Relaxed surfaces of Y2AgBiTi2Al2O12 (P1)

Miller indices refer to the conventional cell with roughly a = 7.6 Å, b = 5.3 Å, c = 5.3 Å, alpha = 90.2°, beta = 89.9°, gamma = 90.2°. A slab's termination, or an adsorbate's site, needn't be the most stable one. Unless it was free, the lattice is the bulk crystal's, which may come from another functional.

A (100) slab (4 Ag, 8 Al, 4 Bi, 48 O, 8 Ti and 8 Y atoms), relaxed in r2SCAN with the first 32 atoms held:
80
Lattice="7.5563 0 0 0.1537 7.5857 0 0 0 30.5113" pbc="T T F"
O 5.129 0.938 12.6
O 1.428 4.731 12.6
O 6.755 3.146 12.66
O 3.054 6.939 12.66
Ti 1.151 2.937 13.132
Ti 5.006 6.73 13.132
O 0.675 0.956 13.245
O 2.972 2.379 13.219
Ti 4.872 2.93 13.154
O 4.53 4.749 13.245
O 6.827 6.172 13.219
Ti 1.171 6.723 13.154
O 5.129 2.681 15.008
O 0.988 3.193 15.007
O 1.428 6.474 15.008
O 4.843 6.986 15.007
Ag 6.68 0.931 15.057
Ag 2.979 4.724 15.057
Bi 2.75 0.898 15.256
Bi 6.605 4.691 15.256
O 0.872 0.992 16.644
O 4.727 4.785 16.644
O 3.016 2.523 16.735
O 6.871 6.316 16.735
Al 4.879 2.883 16.904
Al 1.174 2.951 16.911
Al 1.178 6.676 16.904
Al 5.029 6.743 16.911
O 6.809 3.202 17.188
O 3.107 6.995 17.188
O 5.11 1.008 17.305
O 1.408 4.801 17.305
Bi 2.744 1.202 7.356
O 1.17 2.385 7.821
O 4.058 2.592 7.964
O 6.995 6.473 8.833
O 4.461 5.115 9.063
O 2.459 7.561 9.109
Al 4.928 3.401 9.206
Al 0.859 3.2 9.289
Al 1.056 6.537 9.394
Al 5.361 6.598 9.4
O 6.662 3.243 9.64
O 1.449 4.824 9.693
O 4.966 0.711 9.765
O 1.292 2.364 10.83
O 4.318 3.103 10.926
Y 3.177 1.104 11.116
Y 6.77 1.246 11.132
O 0.712 6.962 11.1
Y 3.254 4.994 11.205
O 5.225 6.169 11.177
Y 7.052 4.931 11.323
O 1.326 2.481 18.725
O 4.499 3.149 18.705
O 5.213 6.321 18.724
Y 6.925 1.266 18.847
Y 3.259 5.042 18.787
O 0.758 6.947 18.759
Y 3.242 1.229 18.866
Y 7.072 4.974 18.861
O 6.759 3.177 20.24
O 1.469 4.767 20.169
O 5.161 0.986 20.295
O 3.086 7.006 20.259
O 4.485 4.844 20.714
Ti 1.237 2.948 20.818
Ti 1.284 6.834 20.817
O 0.669 1.004 20.853
O 3.028 2.49 20.859
Ti 4.942 3.055 20.866
Ti 4.971 6.771 20.877
O 6.857 6.079 20.973
O 0.861 3.507 22.529
O 1.407 6.273 22.586
O 5.203 3.297 22.676
O 4.837 6.768 22.663
Ag 3.163 4.823 22.76
Bi 7.132 5.121 22.914
Ag 4.963 1.232 23.086

A (100) slab (2 Ag, 4 Al, 2 Bi, 24 O, 4 Ti and 4 Y atoms), relaxed in r2SCAN with the first 17 atoms held:
40
Lattice="5.2996 0 0 -0.0221 5.408 0 0 0 28.7494" pbc="T T F"
O 4.438 2.646 11.394
Y 1.398 3.068 11.406
O 0.892 5.37 11.394
O 2.911 4.326 12.848
O 2.488 1.624 12.908
Ti 1.328 0.125 13.402
Ti 4.001 2.875 13.38
O 5.087 1.151 13.494
O 0.373 3.789 13.467
Ag 4.022 0.023 15.305
O 1.685 0.136 15.256
O 3.705 2.937 15.256
Bi 1.277 2.595 15.504
O 5.198 1.317 16.893
O 0.301 3.92 16.983
Al 1.366 0.098 17.153
Al 4.008 2.901 17.16
O 1.776 0.307 7.741
Bi 1.405 2.45 7.679
O 3.461 2.963 7.759
Ag 3.96 5.239 7.784
O 5.075 1.168 9.282
O 0.377 3.772 9.306
Al 1.369 0.046 9.521
Al 3.993 2.825 9.517
O 2.441 1.655 9.939
O 2.864 4.321 10.024
Y 3.965 0.394 11.269
O 2.523 1.662 17.569
O 2.83 4.329 17.649
O 0.875 0.022 19.029
Y 3.921 0.409 18.98
O 4.487 2.717 19.036
Y 1.451 3.094 19.053
O 2.512 1.633 20.55
O 2.877 4.349 20.551
Ti 1.25 0.197 20.855
Ti 4.118 2.904 20.857
O 5.076 1.226 21.19
O 0.318 3.92 21.192

A (100) slab (8 Ag, 16 Al, 8 Bi, 96 O, 16 Ti and 16 Y atoms), relaxed in r2SCAN with the first 64 atoms held:
160
Lattice="5.4081 0 0 0.0867 21.198 0 0 0 30.7596" pbc="T T F"
O 4.336 2.371 12.848
O 4.357 7.671 12.848
O 4.379 12.97 12.848
O 4.401 18.27 12.848
O 1.636 2.805 12.908
O 1.657 8.104 12.908
O 1.679 13.404 12.908
O 1.701 18.703 12.908
Ti 2.88 1.286 13.38
Ti 0.141 3.971 13.402
Ti 2.902 6.586 13.38
Ti 0.163 9.27 13.402
Ti 2.923 11.885 13.38
Ti 0.185 14.57 13.402
Ti 2.945 17.185 13.38
Ti 0.206 19.869 13.402
O 1.152 0.208 13.494
O 3.809 4.911 13.467
O 1.173 5.508 13.494
O 3.83 10.211 13.467
O 1.195 10.807 13.494
O 3.852 15.51 13.467
O 1.217 16.107 13.494
O 3.874 20.81 13.467
Ag 0.028 1.278 15.305
O 2.944 1.583 15.256
O 0.15 3.614 15.256
Ag 0.05 6.577 15.305
O 2.965 6.882 15.256
O 0.172 8.913 15.256
Ag 0.072 11.877 15.305
O 2.987 12.182 15.256
O 0.194 14.213 15.256
Ag 0.093 17.176 15.305
O 3.009 17.481 15.256
O 0.215 19.512 15.256
Bi 2.612 4.011 15.504
Bi 2.634 9.311 15.504
Bi 2.655 14.61 15.504
Bi 2.677 19.91 15.504
O 1.318 0.096 16.893
O 1.339 5.395 16.893
O 1.361 10.695 16.893
O 1.383 15.995 16.893
O 3.941 4.983 16.983
O 3.962 10.282 16.983
O 3.984 15.582 16.983
O 4.006 20.881 16.983
Al 2.906 1.28 17.16
Al 0.114 3.933 17.153
Al 2.928 6.579 17.16
Al 0.136 9.232 17.153
Al 2.949 11.879 17.16
Al 0.157 14.532 17.153
Al 2.971 17.178 17.16
Al 0.179 19.831 17.153
O 1.713 2.807 17.436
O 1.735 8.107 17.436
O 1.756 13.406 17.436
O 1.778 18.706 17.436
O 4.371 2.434 17.553
O 4.392 7.734 17.553
O 4.414 13.033 17.553
O 4.436 18.333 17.553
Bi 2.601 10.007 7.473
Ag 0.057 12.167 7.646
Bi 2.424 15.171 7.64
Ag 5.308 17.148 7.611
O 2.688 12.054 7.738
O 0.364 14.374 7.7
O 2.901 17.382 7.742
O 0.323 19.355 7.728
Bi 2.392 19.702 7.822
O 0.609 9.953 8.179
O 1.33 0.093 9.193
O 3.44 10.239 9.333
O 3.918 20.902 9.317
O 3.875 15.512 9.364
O 1.346 16.005 9.392
O 4.136 5.075 9.458
O 1.425 5.303 9.478
Al 0.133 14.537 9.523
Al 5.477 19.93 9.454
Al 0.172 8.937 9.576
Al 2.983 12.052 9.591
Al 2.991 17.211 9.61
Al 2.812 1.216 9.672
Al 0.187 3.957 9.658
Al 2.909 6.378 9.676
O 4.299 7.716 9.831
O 4.27 2.414 9.868
O 1.566 2.657 9.871
O 1.652 7.94 9.853
O 4.439 13.004 9.949
O 1.833 18.707 9.859
O 1.67 13.305 9.968
O 4.44 18.319 9.973
Y 3.042 3.859 11.228
O 0.04 9.772 11.195
Y 0.339 1.344 11.31
Y 0.377 6.458 11.256
Y 3.073 9.116 11.324
Y 0.485 17.269 11.317
O 2.65 0.818 11.441
O 2.665 11.404 11.376
Y 0.442 11.996 11.434
Y 3.108 14.543 11.363
O 5.413 14.994 11.408
O 2.754 16.761 11.431
Y 3.172 19.799 11.371
O 5.464 20.29 11.371
O 0.018 4.263 11.462
O 2.733 6.156 11.47
Y 0.468 1.438 18.909
Y 0.467 17.31 18.945
O 2.687 0.813 19.017
Y 3.135 3.913 19.019
O 5.404 4.383 19.007
O 2.777 6.173 19.032
Y 0.475 6.652 18.959
Y 3.234 9.072 19.045
O 0.058 9.665 18.99
O 2.776 11.46 18.997
Y 0.422 11.803 18.982
Y 3.155 14.383 19.005
O 0.071 15.051 19
O 2.769 16.69 19.005
Y 3.142 19.845 19.033
O 0.128 20.302 19.008
O 4.429 2.326 20.418
O 1.676 2.769 20.418
O 4.413 7.665 20.543
O 1.744 8.126 20.548
O 4.391 13.053 20.503
O 1.673 13.457 20.496
O 4.386 18.276 20.495
O 1.675 18.67 20.48
Ti 2.936 11.726 20.821
Ti 0.268 14.637 20.781
Ti 2.966 17.057 20.792
Ti 0.245 19.968 20.815
O 1.157 5.58 20.932
Ti 2.986 1.308 21.042
Ti 0.269 4.037 20.982
Ti 2.858 6.667 21.08
O 3.96 10.319 21.121
O 1.271 10.941 21.09
O 3.977 20.801 21.123
O 3.946 15.591 21.167
O 1.245 16.135 21.162
O 1.177 0.17 21.264
O 3.788 4.713 21.28
Ti 0.302 9.282 21.254
O 3.111 1.965 22.742
Ag 0.096 1.554 22.792
O 0.778 3.755 22.81
O 2.683 6.458 22.898
O 0.389 9.029 22.939
Bi 2.837 4.155 23.185
Ag 4.285 7.702 23.384
